Relaxed structures from a DFT study of the gas-phase protolysis Ga(C2H5)3 + N2H4 → Ga(NH2NH)(C2H5)2 + C2H6

They can include metastable forms and fragments. Learned potentials proposed many of the starting structures.

A free molecule (4 C, 1 Ga, 13 H and 2 N atoms, singlet), relaxed in ωB97X-D3(BJ):
20
pbc="F F F"
Ga 0.126 -0.004 0.118
C -0.988 0.466 -1.442
H -1.969 0.815 -1.071
H -1.209 -0.463 -1.997
C -0.363 1.512 -2.372
H -1.009 1.751 -3.233
H 0.603 1.167 -2.777
H -0.167 2.459 -1.841
C -0.305 -1.29 1.537
H -0.277 -0.751 2.5
H 0.522 -2.017 1.596
C -1.65 -2.001 1.347
H -2.488 -1.286 1.313
H -1.681 -2.569 0.402
H -1.865 -2.715 2.161
N 1.726 0.885 0.214
H 2.046 1.567 -0.46
N 2.628 0.648 1.284
H 3.519 0.316 0.927
H 2.802 1.508 1.795

The reactants' complex (6 C, 1 Ga, 19 H and 2 N atoms, singlet), relaxed in ωB97X-D3(BJ):
28
pbc="F F F"
Ga -0.106 -0.086 0.643
C 0.424 -2.004 0.797
H 1.356 -2.089 1.382
H -0.349 -2.52 1.394
C 0.597 -2.727 -0.546
H 1.431 -2.298 -1.129
H 0.816 -3.802 -0.429
H -0.313 -2.658 -1.169
C -2.021 0.314 0.232
H -2.13 1.361 -0.105
H -2.592 0.26 1.177
C -2.65 -0.637 -0.795
H -3.715 -0.421 -0.993
H -2.588 -1.686 -0.461
H -2.135 -0.59 -1.772
C 0.885 1.309 1.681
H 1.969 1.093 1.721
H 0.552 1.221 2.731
C 0.641 2.741 1.191
H 0.998 2.892 0.155
H -0.434 2.986 1.188
H 1.146 3.506 1.807
N 2.104 0.508 -1.329
H 2.382 0.867 -0.423
H 2.417 1.155 -2.045
N 0.684 0.399 -1.327
H 0.416 -0.348 -1.959
H 0.215 1.255 -1.616
